Relaxed structures from a DFT study of Ga on Si's site at the Si core of the basal 30° Shockley partial in SiC (P63mc)

They can include metastable forms and reference structures, such as a clean host or a free molecule. Learned potentials proposed many of the starting structures, and made any amorphous part.

The defect in the dipole's cell (C448GaSi447, charge +1), relaxed in r2SCAN:
896
Lattice="19.1785 -20.1684 -0.681 18.2296 20.1684 0.7312 0 0 12.3107" pbc="T T T"
C 20.714 -0.31 0.026
Si 11.869 0.266 0.05
Si 17.146 0.313 0.04
Si 20.818 -2.199 0.144
C 15.397 -0.329 0.093
C 17.272 -17.956 0.18
Si 20.837 -17.331 0.187
C 20.888 -15.441 0.243
C 20.897 -5.353 0.247
Si 19.104 -4.728 0.234
C 19.054 -2.832 0.166
C 24.451 -2.791 0.203
Si 15.491 -2.217 0.198
Si 26.24 -2.161 0.241
C 15.554 -15.432 0.276
Si 19.116 -14.807 0.253
C 19.141 -12.912 0.286
C 24.502 -12.927 0.311
Si 15.587 -12.284 0.321
Si 20.926 -12.289 0.288
C 15.593 -10.401 0.323
C 20.932 -10.398 0.301
Si 17.37 -9.77 0.301
Si 22.714 -9.765 0.323
C 17.362 -7.878 0.286
C 22.705 -7.863 0.318
Si 15.582 -7.258 0.3
Si 20.918 -7.245 0.286
C 15.562 -5.374 0.274
Si 13.782 -4.753 0.313
Si 24.477 -4.699 0.286
C 13.743 -2.861 0.278
Si 10.25 -2.316 0.338
C 13.807 -12.9 0.36
C 10.257 -10.387 0.427
C 26.288 -10.405 0.383
Si 12.037 -9.77 0.375
Si 28.071 -9.772 0.448
C 12.033 -7.89 0.357
Si 10.253 -7.282 0.418
Si 26.285 -7.219 0.392
C 10.25 -5.411 0.422
C 26.282 -5.304 0.362
C 28.067 -7.858 0.473
Si 8.479 -4.782 0.495
Si 29.894 -4.709 0.532
C 8.486 -2.904 0.534
C 31.672 -5.351 0.587
C 29.934 -2.806 0.58
Si 4.998 -2.22 0.646
Si 8.667 0.249 0.59
C 3.219 -2.843 0.66
Si 31.751 -2.194 0.669
C 5.073 -0.326 0.745
C 31.869 -0.294 0.799
Si 3.326 0.313 0.771
Si 35.425 0.323 0.823
Si 30.146 0.371 0.876
C 3.425 2.203 0.867
Si 7.051 2.788 0.935
Si 33.747 2.85 0.948
C 8.848 2.116 0.988
C 30.211 2.252 1.008
C 7.091 4.685 0.993
Si 5.304 5.338 0.96
Si 7.112 7.858 1.038
Si 10.699 5.296 1.121
Si 32.023 5.381 1.062
C 10.691 7.212 1.122
Si 28.494 2.961 1.163
C 28.486 4.816 1.155
C 26.709 7.3 1.236
Si 12.473 7.852 1.205
Si 28.488 7.911 1.172
C 12.465 9.754 1.214
Si 24.926 10.404 1.229
C 24.929 12.283 1.223
Si 12.473 12.92 1.242
C 24.995 2.262 1.341
C 12.499 4.684 1.26
C 23.181 4.757 1.332
Si 16.077 5.351 1.331
Si 26.708 5.427 1.251
C 16.053 7.247 1.285
C 21.384 7.267 1.313
Si 17.828 7.878 1.306
Si 23.152 7.903 1.288
C 17.818 9.767 1.292
C 23.149 9.78 1.267
Si 14.249 10.389 1.259
Si 19.596 10.401 1.293
C 14.253 12.291 1.277
C 19.603 12.294 1.298
Si 17.828 12.916 1.305
Si 23.158 12.912 1.269
C 17.852 14.806 1.333
C 23.174 14.794 1.299
Si 16.082 15.438 1.33
Si 21.41 15.433 1.333
C 14.342 2.191 1.427
C 19.707 2.217 1.439
Si 12.525 2.787 1.356
Si 17.917 2.839 1.435
Si 23.216 2.873 1.39
C 17.867 4.727 1.364
Si 21.401 5.377 1.35
C 16.131 17.334 1.388
Si 17.924 17.964 1.408
C 23.356 -0.296 1.546
Si 19.806 0.322 1.548
Si 25.08 0.375 1.513
C 18.003 19.86 1.485
C 18.061 -0.321 1.583
Si 14.453 0.3 1.606
C 19.932 -17.958 1.711
Si 18.17 -17.326 1.728
C 16.395 -2.845 1.736
C 21.732 -2.822 1.704
Si 18.15 -2.209 1.693
Si 23.501 -2.187 1.707
C 12.665 -0.35 1.697
C 18.216 -15.438 1.785
Si 16.45 -14.801 1.816
Si 21.794 -14.815 1.792
C 16.472 -12.911 1.85
C 21.819 -12.916 1.825
Si 18.253 -12.288 1.83
Si 23.607 -12.295 1.848
C 18.26 -10.4 1.838
Si 20.039 -9.768 1.837
C 14.695 -7.879 1.848
C 20.03 -7.871 1.826
Si 18.247 -7.252 1.818
C 18.226 -5.364 1.784
C 23.58 -5.34 1.821
Si 16.441 -4.738 1.796
Si 21.781 -4.721 1.781
C 27.199 -2.735 1.841
Si 12.829 -2.232 1.81
Si 12.925 -12.27 1.91
C 12.927 -10.395 1.905
C 23.609 -10.397 1.868
Si 14.703 -9.768 1.866
Si 25.393 -9.764 1.913
C 25.387 -7.851 1.92
Si 12.914 -7.263 1.884
Si 23.596 -7.236 1.861
C 12.895 -5.377 1.869
Si 11.114 -4.755 1.944
Si 27.187 -4.669 1.912
Si 9.364 -9.769 1.975
C 9.362 -7.895 1.962
Si 7.589 -7.272 2.022
Si 28.966 -7.23 2.029
C 7.598 -5.398 2.044
C 28.974 -5.321 2.044
C 11.068 -2.83 1.951
Si 5.838 -4.747 2.103
Si 32.58 -4.724 2.149
Si 7.665 -2.257 2.115
Si 29.044 -2.172 2.119
C 5.876 -2.854 2.16
C 32.627 -2.823 2.209
Si 2.348 -2.207 2.209
C 7.827 -0.366 2.194
Si 34.431 -2.202 2.252
C 2.419 -0.313 2.287
C 29.272 -0.312 2.346
C 34.516 -0.305 2.346
Si 0.669 0.32 2.306
Si 6.026 0.288 2.273
Si 32.762 0.333 2.374
C 6.126 2.176 2.441
Si 4.345 2.82 2.424
C 32.847 2.221 2.48
C 4.395 4.713 2.483
Si 9.782 2.727 2.619
Si 31.103 2.873 2.553
C 9.792 4.646 2.624
C 31.126 4.756 2.605
Si 8.002 5.309 2.557
C 8.008 7.221 2.582
C 27.599 2.44 2.706
Si 29.371 5.423 2.69
C 29.376 7.297 2.7
Si 9.793 7.848 2.651
C 9.787 9.754 2.677
Si 11.57 10.39 2.743
Ga 27.607 0.525 2.767
Si 25.837 2.947 2.847
C 25.815 4.812 2.81
Si 13.396 5.329 2.801
C 13.376 7.231 2.76
C 24.039 7.291 2.826
Si 15.155 7.866 2.811
Si 20.492 7.888 2.85
Si 25.815 7.91 2.781
C 15.144 9.76 2.805
C 20.486 9.773 2.831
C 25.815 9.781 2.76
Si 16.926 10.395 2.828
Si 22.261 10.406 2.811
C 11.569 12.3 2.767
C 16.932 12.293 2.839
C 22.268 12.293 2.811
Si 15.153 12.915 2.826
Si 20.495 12.917 2.837
C 11.609 2.137 2.898
C 22.355 2.23 2.947
C 15.193 4.714 2.871
C 20.527 4.738 2.902
Si 18.744 5.363 2.896
Si 24.045 5.412 2.855
C 18.721 7.257 2.853
C 15.177 14.809 2.854
C 20.516 14.803 2.866
Si 18.749 15.437 2.882
C 18.794 17.331 2.937
C 17.04 2.207 2.983
Si 15.24 2.825 2.955
Si 20.573 2.85 2.965
C 15.406 -0.333 3.137
C 20.699 -0.313 3.105
C 25.926 -0.31 3.077
Si 17.15 0.312 3.097
Si 22.441 0.335 3.069
C 19.049 -2.834 3.246
Si 20.812 -2.202 3.223
C 17.27 -17.955 3.256
Si 20.838 -17.332 3.263
C 20.889 -15.441 3.32
Si 19.116 -14.807 3.33
C 15.563 -5.374 3.349
C 20.895 -5.355 3.326
Si 19.103 -4.729 3.313
C 13.743 -2.865 3.335
C 24.425 -2.815 3.28
Si 15.492 -2.221 3.263
Si 26.201 -2.154 3.309
Si 11.794 0.256 3.298
C 15.553 -15.432 3.353
C 13.807 -12.899 3.438
C 19.141 -12.912 3.364
C 24.5 -12.924 3.389
Si 15.587 -12.284 3.397
Si 20.926 -12.29 3.365
C 15.593 -10.401 3.398
C 20.932 -10.398 3.379
Si 17.37 -9.77 3.378
Si 22.713 -9.766 3.401
C 12.034 -7.889 3.434
C 17.362 -7.878 3.362
C 22.705 -7.864 3.397
Si 15.583 -7.259 3.377
Si 20.917 -7.246 3.364
C 26.277 -5.307 3.44
Si 13.783 -4.755 3.386
Si 24.467 -4.708 3.364
C 10.257 -10.386 3.505
C 26.288 -10.405 3.461
Si 12.037 -9.769 3.451
Si 28.071 -9.772 3.526
Si 10.253 -7.283 3.486
Si 26.283 -7.22 3.47
C 10.248 -5.413 3.492
C 28.066 -7.857 3.55
Si 8.476 -4.788 3.584
Si 29.891 -4.704 3.616
C 8.475 -2.915 3.645
Si 10.23 -2.314 3.598
C 31.67 -5.349 3.665
C 3.22 -2.843 3.732
C 29.928 -2.802 3.674
Si 5 -2.22 3.716
Si 31.744 -2.192 3.755
C 5.083 -0.325 3.788
Si 3.33 0.313 3.828
Si 8.595 0.263 3.839
C 31.854 -0.294 3.902
Si 35.423 0.323 3.899
C 3.428 2.203 3.942
Si 30.112 0.362 3.955
Si 7.037 2.803 4.02
Si 33.744 2.85 4.024
Si 5.301 5.343 4.039
C 8.813 2.139 4.084
C 30.201 2.248 4.088
C 7.083 4.696 4.072
Si 32.022 5.382 4.139
Si 7.112 7.858 4.116
C 10.22 -0.505 4.161
Si 28.477 2.963 4.227
C 28.488 4.824 4.25
Si 10.701 5.296 4.196
C 10.691 7.212 4.199
C 12.505 4.689 4.331
Si 26.708 5.43 4.327
C 26.709 7.304 4.314
Si 12.474 7.852 4.282
Si 28.487 7.913 4.251
C 12.465 9.753 4.291
C 23.149 9.781 4.346
Si 14.249 10.389 4.337
Si 24.926 10.405 4.306
C 24.929 12.285 4.3
Si 12.472 12.921 4.32
Si 23.158 12.912 4.345
C 24.988 2.26 4.41
Si 12.538 2.797 4.428
C 17.865 4.726 4.443
C 23.179 4.758 4.41
Si 16.076 5.349 4.409
Si 21.401 5.378 4.428
C 16.053 7.246 4.363
C 21.383 7.268 4.391
Si 17.827 7.878 4.384
Si 23.151 7.904 4.367
C 17.818 9.767 4.37
Si 19.596 10.401 4.371
C 14.252 12.292 4.355
C 19.603 12.294 4.376
Si 17.828 12.916 4.383
C 17.852 14.806 4.411
C 23.174 14.794 4.371
Si 16.081 15.438 4.407
Si 21.41 15.433 4.408
C 14.359 2.192 4.5
C 19.705 2.216 4.519
Si 17.914 2.837 4.514
Si 23.216 2.872 4.464
C 16.131 17.335 4.464
Si 17.923 17.964 4.485
C 23.326 -0.297 4.627
Si 19.796 0.32 4.629
Si 25.053 0.362 4.556
C 18.001 19.86 4.562
C 18.043 -0.32 4.665
Si 14.539 0.299 4.668
C 19.934 -17.959 4.788
Si 18.171 -17.328 4.805
C 16.383 -2.841 4.816
C 21.724 -2.826 4.783
Si 18.142 -2.209 4.772
Si 23.49 -2.186 4.78
C 12.849 -0.365 4.754
C 18.217 -15.438 4.862
Si 16.45 -14.802 4.893
Si 21.791 -14.811 4.87
C 16.471 -12.91 4.927
C 21.817 -12.913 4.903
Si 18.253 -12.288 4.908
Si 23.606 -12.295 4.926
C 18.259 -10.4 4.916
C 23.609 -10.397 4.947
Si 14.709 -9.773 4.943
Si 20.038 -9.768 4.915
C 14.706 -7.891 4.925
C 20.029 -7.872 4.904
Si 18.246 -7.252 4.896
Si 23.595 -7.238 4.941
C 12.928 -5.416 4.946
C 18.222 -5.363 4.863
C 23.577 -5.343 4.903
Si 16.436 -4.736 4.874
Si 21.778 -4.722 4.859
C 27.185 -2.738 4.909
Si 12.874 -2.259 4.884
Si 12.927 -12.266 4.988
C 12.93 -10.392 4.983
Si 25.393 -9.764 4.991
C 9.365 -7.888 5.041
C 25.387 -7.851 4.999
Si 12.931 -7.283 4.961
Si 11.154 -4.835 5.019
Si 27.183 -4.668 4.986
C 11.168 -3.006 5.021
Si 9.366 -9.766 5.053
Si 7.588 -7.274 5.101
Si 28.964 -7.23 5.107
C 7.59 -5.403 5.125
C 28.97 -5.322 5.122
Si 5.829 -4.753 5.181
Si 32.583 -4.725 5.225
C 5.843 -2.868 5.24
Si 7.602 -2.249 5.197
Si 29.013 -2.156 5.203
C 32.634 -2.826 5.285
Si 2.355 -2.208 5.287
Si 34.434 -2.201 5.328
C 7.615 -0.356 5.294
C 2.438 -0.312 5.362
C 34.524 -0.305 5.422
Si 0.676 0.319 5.382
Si 5.929 0.304 5.364
Si 32.775 0.335 5.447
C 29.145 -0.256 5.465
C 6.101 2.189 5.521
Si 4.335 2.832 5.504
C 32.848 2.223 5.556
Si 31.101 2.871 5.623
C 4.388 4.721 5.561
Si 8.004 5.31 5.634
Si 9.801 2.74 5.686
C 9.798 4.653 5.701
C 31.128 4.757 5.683
C 8.009 7.222 5.66
Si 9.794 7.847 5.729
C 27.589 2.38 5.776
Si 29.377 5.436 5.765
C 13.375 7.229 5.839
C 29.379 7.306 5.779
C 9.788 9.754 5.755
C 25.816 9.784 5.838
Si 11.57 10.391 5.82
C 11.569 12.3 5.844
C 10.245 -0.513 5.9
Si 25.832 2.936 5.911
C 25.821 4.802 5.885
Si 13.394 5.326 5.882
Si 24.048 5.407 5.931
C 18.722 7.257 5.93
C 24.042 7.289 5.903
Si 15.154 7.866 5.889
Si 20.493 7.888 5.928
Si 25.816 7.913 5.858
C 15.144 9.76 5.883
C 20.486 9.773 5.909
Si 16.925 10.395 5.906
Si 22.262 10.407 5.889
C 16.932 12.292 5.917
C 22.269 12.295 5.889
Si 15.153 12.915 5.903
Si 20.496 12.918 5.915
C 15.178 14.808 5.931
C 20.518 14.804 5.944
C 11.639 2.155 5.958
C 22.358 2.231 6.026
Si 15.236 2.824 6.036
Si 20.575 2.85 6.043
C 15.191 4.714 5.952
C 20.528 4.738 5.98
Si 18.745 5.363 5.973
Si 18.751 15.438 5.959
C 18.798 17.332 6.014
C 25.94 -0.284 6.087
Si 22.439 0.336 6.146
Si 27.581 0.56 6.133
C 17.038 2.207 6.066
C 15.398 -0.329 6.25
C 20.699 -0.313 6.189
Si 11.87 0.266 6.205
Si 17.147 0.313 6.197
C 17.271 -17.956 6.333
Si 20.837 -17.331 6.342
C 19.049 -2.834 6.323
Si 20.811 -2.202 6.302
C 15.554 -15.432 6.431
C 20.888 -15.441 6.398
Si 19.115 -14.807 6.408
C 19.141 -12.912 6.441
Si 20.926 -12.29 6.443
C 17.362 -7.877 6.442
Si 20.917 -7.246 6.443
C 15.563 -5.373 6.43
C 20.895 -5.355 6.405
Si 19.102 -4.73 6.39
Si 24.469 -4.703 6.44
C 13.743 -2.861 6.434
C 24.427 -2.803 6.354
Si 15.492 -2.218 6.354
Si 26.201 -2.144 6.368
C 13.807 -12.9 6.516
C 24.502 -12.927 6.467
Si 15.587 -12.284 6.476
C 15.593 -10.401 6.479
C 20.932 -10.398 6.457
C 26.288 -10.405 6.539
Si 12.037 -9.769 6.53
Si 17.37 -9.77 6.457
Si 22.713 -9.765 6.479
C 12.033 -7.889 6.512
C 22.705 -7.864 6.476
Si 15.583 -7.258 6.455
Si 26.283 -7.218 6.548
C 26.278 -5.303 6.518
Si 13.782 -4.753 6.469
Si 10.25 -2.316 6.493
C 10.257 -10.386 6.583
Si 28.071 -9.771 6.604
C 28.066 -7.857 6.628
Si 10.253 -7.282 6.573
C 10.25 -5.411 6.577
C 31.671 -5.349 6.742
Si 8.479 -4.782 6.651
Si 29.894 -4.702 6.687
C 8.487 -2.904 6.69
C 29.935 -2.798 6.738
Si 8.667 0.249 6.746
C 3.219 -2.843 6.815
Si 4.998 -2.22 6.802
Si 31.753 -2.193 6.825
C 5.073 -0.326 6.899
Si 3.326 0.313 6.926
C 31.878 -0.295 6.964
Si 35.425 0.323 6.975
Si 30.147 0.353 7.027
C 3.425 2.203 7.022
C 8.848 2.116 7.144
Si 7.051 2.788 7.09
Si 33.746 2.85 7.1
C 7.09 4.685 7.148
Si 5.304 5.338 7.116
C 30.204 2.248 7.163
Si 32.023 5.381 7.215
Si 7.112 7.858 7.194
Si 28.486 2.982 7.29
C 28.492 4.833 7.318
Si 10.699 5.296 7.277
C 10.691 7.212 7.278
Si 28.488 7.913 7.329
C 12.499 4.684 7.415
Si 26.711 5.429 7.4
C 16.054 7.247 7.44
C 26.709 7.302 7.391
Si 12.473 7.852 7.36
Si 23.153 7.902 7.444
C 12.465 9.754 7.369
C 17.818 9.767 7.448
C 23.15 9.779 7.423
Si 14.249 10.389 7.415
Si 19.596 10.401 7.448
Si 24.926 10.404 7.385
C 14.253 12.292 7.433
C 24.929 12.283 7.379
Si 12.472 12.921 7.397
Si 23.158 12.912 7.425
C 25.001 2.256 7.489
Si 12.525 2.787 7.512
Si 23.221 2.87 7.542
C 17.867 4.727 7.52
C 23.183 4.755 7.487
Si 16.078 5.351 7.487
Si 21.403 5.376 7.506
C 21.385 7.267 7.469
Si 17.828 7.878 7.462
C 19.603 12.294 7.453
Si 17.828 12.916 7.46
C 17.852 14.806 7.488
C 23.174 14.794 7.454
Si 16.082 15.438 7.485
Si 21.41 15.433 7.488
C 16.131 17.335 7.541
Si 25.072 0.361 7.625
C 14.342 2.191 7.583
C 19.708 2.217 7.598
Si 17.918 2.839 7.592
Si 17.924 17.964 7.562
C 18.003 19.86 7.638
C 18.062 -0.321 7.745
C 23.348 -0.297 7.712
Si 19.806 0.322 7.71
Si 14.453 0.3 7.762
C 19.932 -17.958 7.866
Si 18.17 -17.327 7.882
C 18.216 -15.438 7.94
Si 21.794 -14.815 7.947
C 18.225 -5.364 7.941
Si 21.78 -4.72 7.937
C 16.395 -2.845 7.894
C 21.73 -2.823 7.862
Si 18.15 -2.21 7.851
Si 23.498 -2.186 7.859
C 12.665 -0.35 7.853
Si 16.45 -14.802 7.97
C 16.472 -12.911 8.005
C 21.819 -12.916 7.98
Si 18.253 -12.288 7.986
Si 23.607 -12.295 8.003
C 18.26 -10.4 7.994
C 23.61 -10.397 8.024
Si 14.703 -9.768 8.021
Si 20.039 -9.768 7.994
C 14.695 -7.878 8.003
C 20.03 -7.871 7.983
Si 12.914 -7.263 8.039
Si 18.247 -7.252 7.974
Si 23.596 -7.234 8.019
C 12.895 -5.377 8.024
C 23.58 -5.336 7.981
Si 16.441 -4.738 7.952
C 27.205 -2.72 7.98
Si 12.829 -2.232 7.965
Si 12.926 -12.269 8.066
C 12.928 -10.394 8.06
Si 9.364 -9.77 8.131
Si 25.393 -9.763 8.068
C 9.362 -7.896 8.118
C 25.387 -7.85 8.076
Si 11.114 -4.755 8.1
Si 27.19 -4.661 8.06
C 11.068 -2.83 8.107
Si 7.589 -7.272 8.178
Si 28.965 -7.229 8.183
C 7.598 -5.398 8.2
C 28.975 -5.319 8.197
Si 5.838 -4.747 8.258
Si 32.583 -4.725 8.303
C 5.876 -2.854 8.315
Si 7.665 -2.257 8.271
Si 29.053 -2.165 8.278
C 7.826 -0.366 8.349
C 32.633 -2.825 8.363
Si 2.348 -2.207 8.364
Si 34.435 -2.202 8.406
C 2.419 -0.313 8.441
Si 6.026 0.288 8.429
C 34.526 -0.306 8.501
Si 0.669 0.32 8.461
Si 32.776 0.332 8.527
Si 27.648 0.555 8.509
C 29.284 -0.292 8.572
C 6.125 2.175 8.596
C 32.851 2.222 8.633
Si 4.345 2.82 8.579
C 4.395 4.713 8.638
Si 31.107 2.872 8.699
Si 8.002 5.309 8.712
C 8.009 7.221 8.738
Si 9.782 2.727 8.774
C 9.792 4.646 8.78
C 31.129 4.755 8.761
Si 29.376 5.427 8.845
Si 9.793 7.848 8.806
C 9.787 9.755 8.832
C 27.628 2.374 8.862
C 13.376 7.231 8.915
C 29.377 7.299 8.86
Si 25.818 7.909 8.936
C 25.816 9.78 8.916
Si 11.57 10.39 8.898
C 11.569 12.3 8.922
Si 25.856 2.929 8.989
C 15.192 4.714 9.026
C 25.831 4.795 8.961
Si 13.396 5.33 8.956
Si 24.054 5.403 9.008
C 18.722 7.256 9.008
C 24.044 7.284 8.981
Si 15.155 7.866 8.966
Si 20.493 7.887 9.005
C 15.144 9.76 8.96
C 20.486 9.772 8.986
Si 16.926 10.395 8.983
Si 22.262 10.405 8.967
C 16.932 12.292 8.994
C 22.268 12.293 8.966
Si 15.153 12.915 8.981
Si 20.495 12.917 8.993
C 15.178 14.808 9.009
C 20.516 14.803 9.021
Si 18.749 15.437 9.037
C 11.608 2.137 9.053
C 17.039 2.207 9.14
C 22.363 2.231 9.104
Si 15.239 2.825 9.111
Si 20.577 2.85 9.121
C 20.53 4.737 9.057
Si 18.745 5.363 9.051
C 18.794 17.331 9.091
C 26.076 -0.243 9.197
Si 22.458 0.339 9.229
C 15.405 -0.333 9.294
C 20.713 -0.31 9.272
Si 17.15 0.312 9.255
C 17.272 -17.956 9.411
Si 20.838 -17.332 9.418
C 19.054 -2.832 9.404
C 24.452 -2.787 9.429
Si 15.492 -2.221 9.419
Si 20.818 -2.2 9.382
C 15.555 -15.432 9.508
C 20.888 -15.442 9.475
Si 19.116 -14.808 9.485
C 19.141 -12.912 9.519
C 24.5 -12.924 9.544
Si 20.927 -12.289 9.521
C 20.932 -10.398 9.535
Si 17.37 -9.77 9.533
C 17.362 -7.878 9.518
Si 15.583 -7.259 9.533
Si 20.917 -7.245 9.521
C 15.563 -5.374 9.505
C 20.897 -5.352 9.484
Si 13.783 -4.755 9.542
Si 19.104 -4.728 9.469
Si 24.478 -4.694 9.516
C 13.743 -2.865 9.491
Si 26.238 -2.13 9.451
Si 11.793 0.256 9.453
C 13.808 -12.9 9.593
Si 15.588 -12.284 9.552
C 15.593 -10.401 9.553
C 26.288 -10.404 9.616
Si 12.037 -9.77 9.606
Si 22.714 -9.765 9.557
C 12.033 -7.89 9.589
C 22.705 -7.862 9.554
Si 10.253 -7.283 9.641
Si 26.285 -7.217 9.623
C 10.248 -5.413 9.648
C 26.283 -5.301 9.592
C 10.257 -10.387 9.661
Si 28.071 -9.772 9.681
C 28.067 -7.857 9.705
Si 8.476 -4.788 9.739
C 31.673 -5.352 9.82
Si 29.896 -4.71 9.767
C 8.475 -2.915 9.8
C 29.94 -2.809 9.823
Si 10.229 -2.314 9.753
C 3.22 -2.843 9.887
Si 5 -2.22 9.871
Si 31.757 -2.193 9.909
C 5.082 -0.325 9.943
Si 3.33 0.313 9.983
Si 8.594 0.263 9.995
C 31.882 -0.296 10.058
Si 35.428 0.323 10.055
Si 30.153 0.36 10.095
C 3.428 2.203 10.097
C 8.813 2.139 10.24
C 30.222 2.243 10.246
Si 7.037 2.803 10.175
Si 33.748 2.851 10.178
C 7.083 4.695 10.228
Si 5.301 5.343 10.194
C 10.219 -0.505 10.316
Si 32.024 5.382 10.293
Si 7.112 7.858 10.271
Si 28.507 2.948 10.365
C 28.49 4.807 10.402
Si 10.701 5.297 10.351
C 10.691 7.212 10.354
Si 12.474 7.852 10.437
Si 28.488 7.912 10.407
C 12.465 9.753 10.446
C 12.504 4.689 10.486
Si 26.713 5.42 10.48
C 16.053 7.246 10.518
C 21.385 7.267 10.547
C 26.711 7.296 10.469
Si 17.828 7.877 10.539
Si 23.154 7.9 10.522
C 17.818 9.766 10.525
C 23.15 9.778 10.501
Si 14.249 10.389 10.492
Si 19.596 10.401 10.526
Si 24.926 10.404 10.462
C 14.254 12.291 10.51
C 19.603 12.294 10.531
C 24.929 12.284 10.455
Si 12.474 12.919 10.475
Si 17.828 12.916 10.538
Si 23.159 12.912 10.5
C 23.174 14.794 10.527
C 25.007 2.27 10.564
Si 12.538 2.797 10.583
Si 23.221 2.874 10.619
C 17.866 4.726 10.598
C 23.185 4.757 10.564
Si 16.076 5.349 10.564
Si 21.404 5.377 10.583
C 17.852 14.806 10.567
Si 16.082 15.438 10.563
Si 21.41 15.433 10.564
C 16.132 17.334 10.62
Si 17.924 17.964 10.64
Si 25.123 0.394 10.689
C 14.359 2.192 10.655
C 19.706 2.216 10.674
Si 17.915 2.837 10.669
C 18.004 19.86 10.719
C 18.045 -0.319 10.821
C 23.396 -0.29 10.788
Si 14.537 0.299 10.824
Si 19.799 0.322 10.786
C 19.935 -17.959 10.944
C 21.743 -2.817 10.938
Si 18.144 -2.208 10.928
Si 23.516 -2.182 10.937
C 12.848 -0.365 10.91
Si 18.172 -17.328 10.961
C 18.217 -15.439 11.018
Si 16.45 -14.802 11.049
Si 21.791 -14.811 11.025
C 18.222 -5.362 11.018
Si 16.436 -4.736 11.03
Si 21.785 -4.717 11.014
C 16.385 -2.841 10.971
Si 12.874 -2.259 11.039
C 16.471 -12.91 11.083
C 21.818 -12.913 11.058
Si 12.926 -12.269 11.143
Si 18.253 -12.288 11.063
Si 23.607 -12.295 11.082
C 12.929 -10.394 11.138
C 18.259 -10.4 11.071
C 23.61 -10.397 11.102
Si 14.708 -9.774 11.099
Si 20.038 -9.768 11.071
Si 25.394 -9.763 11.146
C 14.705 -7.891 11.081
C 20.029 -7.871 11.06
Si 12.93 -7.283 11.117
Si 18.245 -7.251 11.052
Si 23.598 -7.232 11.095
C 12.928 -5.416 11.101
C 23.585 -5.332 11.056
Si 27.188 -4.671 11.14
C 27.2 -2.733 11.065
Si 9.366 -9.766 11.209
C 9.365 -7.888 11.196
C 25.388 -7.849 11.153
Si 11.154 -4.835 11.174
C 11.168 -3.006 11.176
Si 7.588 -7.274 11.256
Si 28.965 -7.232 11.261
C 7.59 -5.403 11.28
C 28.973 -5.325 11.275
Si 5.829 -4.753 11.337
Si 29.031 -2.183 11.347
Si 32.584 -4.727 11.381
C 5.843 -2.868 11.395
C 32.636 -2.828 11.442
Si 2.355 -2.208 11.442
Si 7.602 -2.249 11.353
C 7.615 -0.356 11.449
Si 34.437 -2.202 11.485
C 2.438 -0.312 11.518
Si 0.677 0.318 11.539
Si 5.929 0.304 11.52
C 29.185 -0.278 11.583
C 34.531 -0.306 11.58
Si 32.786 0.334 11.602
C 6.101 2.189 11.677
C 32.855 2.223 11.713
Si 4.334 2.832 11.66
C 4.388 4.721 11.716
Si 9.8 2.74 11.842
Si 31.113 2.875 11.781
C 31.131 4.757 11.838
Si 8.004 5.31 11.789
C 8.009 7.222 11.816
Si 27.628 0.542 11.92
C 27.607 2.338 11.935
C 9.798 4.653 11.856
Si 29.377 5.427 11.919
C 29.378 7.299 11.934
Si 9.794 7.847 11.884
C 9.788 9.754 11.91
C 25.829 4.792 12.043
Si 13.394 5.326 12.037
C 13.375 7.229 11.994
Si 15.154 7.865 12.044
Si 25.818 7.91 12.013
C 15.144 9.759 12.038
C 25.817 9.782 11.993
Si 11.57 10.39 11.976
Si 22.262 10.407 12.043
C 11.57 12.299 12
C 22.269 12.294 12.043
C 10.245 -0.513 12.055
C 11.639 2.155 12.113
Si 25.831 2.93 12.083
C 15.191 4.714 12.107
C 20.53 4.737 12.134
Si 18.745 5.363 12.128
Si 24.051 5.403 12.088
C 18.722 7.257 12.085
C 24.045 7.285 12.059
Si 20.493 7.888 12.082
C 20.486 9.773 12.064
Si 16.926 10.395 12.061
C 16.932 12.292 12.072
Si 15.154 12.914 12.059
Si 20.496 12.917 12.07
C 15.179 14.807 12.087
C 20.518 14.804 12.099
Si 18.751 15.437 12.115
C 17.037 2.207 12.221
C 22.363 2.232 12.178
Si 15.236 2.824 12.191
Si 20.577 2.85 12.197
C 18.798 17.332 12.17
C 26.066 -0.259 12.325
Si 22.46 0.339 12.3
